Relaxed structures from a DFT study of the aqueous cleavage of the Y-O bond of Y(OH)2(H2O)-OY(OH)2(H2O) (a cluster model of Y2O3) by HCl; 3 further explicit waters, its parts already together

They can include metastable forms and fragments. Learned potentials proposed many of the starting structures.

The reactants' complex (1 Cl, 15 H, 10 O and 2 Y atoms, singlet), relaxed in B3LYP-D4 in a continuum of water:
28
pbc="F F F"
O -2.156 -2.064 0.449
Y -2.083 -0.081 -0.829
O -4.174 0.187 -1.195
O -0.917 -1.181 -2.319
O -0.722 0.59 0.808
Y 1.332 -0.423 1.018
O 3.31 -0.973 1.595
O 0.265 -2.344 1.161
O 1.434 -0.572 -1.353
Cl 1.488 2.455 -2.382
O -1.521 2.015 -1.83
O 2.113 1.851 0.58
O 0.999 0.317 3.293
H -1.187 -2.279 0.753
H -4.873 0.674 -0.742
H -2.498 -2.862 0.018
H -0.978 -1.035 -3.273
H 4.169 -0.901 2.025
H 0.642 -3.232 1.21
H -0.836 1.479 1.171
H 1.591 0.312 -1.754
H -2.007 2.273 -2.629
H -0.563 2.185 -2.027
H 0.562 -0.876 -1.78
H 3.055 2.014 0.741
H 1.945 2.154 -0.348
H 1.518 -0.079 4.01
H 0.092 0.395 3.631

The products' complex (1 Cl, 15 H, 10 O and 2 Y atoms, singlet), relaxed in B3LYP-D4 in a continuum of water:
28
pbc="F F F"
O -2.166 0.6 0.008
Y -1.892 -1.263 1.2
O -3.629 -2.024 2.108
O -0.2 -0.868 2.525
O -1 -2.693 -0.197
Y 1.911 0.208 -1.075
O 3.898 0.029 -0.422
O 1.406 -2.016 -0.659
O 1.159 0.793 1.077
Cl 2.497 0.134 -3.673
O -0.652 2.737 0.33
O -0.367 0.137 -1.842
O 1.489 2.559 -1.306
H -3.036 0.795 -0.368
H -4.412 -2.338 2.57
H 1.999 -2.538 -0.099
H -0.236 -0.641 3.463
H 4.822 -0.145 -0.223
H 0.439 -2.34 -0.474
H -1.164 -3.645 -0.205
H 0.559 1.571 1.04
H -1.328 1.998 0.223
H -1.087 3.465 0.795
H 0.683 0.127 1.684
H -1.1 0.322 -1.171
H -0.633 -0.671 -2.306
H 0.667 2.796 -0.802
H 1.372 2.912 -2.201

An intermediate (1 Cl, 15 H, 10 O and 2 Y atoms, singlet), relaxed in B3LYP-D4 in a continuum of water:
28
pbc="F F F"
O -1.349 0.993 -2.037
Y 0.278 -0.712 -1.389
O 1.26 -0.526 -3.257
O -1.412 -0.924 0.342
O 1.206 0.989 -0.196
Y 1.158 0.892 2.039
O -0.188 -0.708 2.665
O -0.401 2.449 2.014
O 2.669 -0.943 1.658
Cl 2.81 1.939 3.81
O 1.509 -2.17 -0.274
O -1.233 -2.31 -2.411
O -2.284 1.723 0.362
H -1.011 1.718 -2.584
H 1.501 -0.434 -4.184
H -1.93 -0.089 0.376
H -0.972 -0.957 1.251
H -3.113 2.185 0.552
H -0.753 2.843 2.824
H 2.27 -1.486 0.878
H 3.575 -0.721 1.398
H 0.999 1.864 -0.556
H 0.188 -1.538 2.99
H 2.053 -2.84 -0.71
H -2.1 -2.455 -2
H -1.4 -2.258 -3.365
H -1.592 2.062 1.028
H -1.739 1.414 -1.225

A reactant or product on its own (1 Cl, 4 H, 3 O and 1 Y atoms, singlet), relaxed in B3LYP-D4 in a continuum of water:
9
pbc="F F F"
O -1.98 0.707 -0.279
Y 0.08 0.287 -0.227
O 0.668 -0.942 -1.834
O 0.601 -0.682 1.851
Cl 1.272 2.579 -0.606
H -2.647 0.725 -0.977
H 0.193 -1.247 -2.618
H 0.398 -0.238 2.691
H 1.417 -1.188 1.998
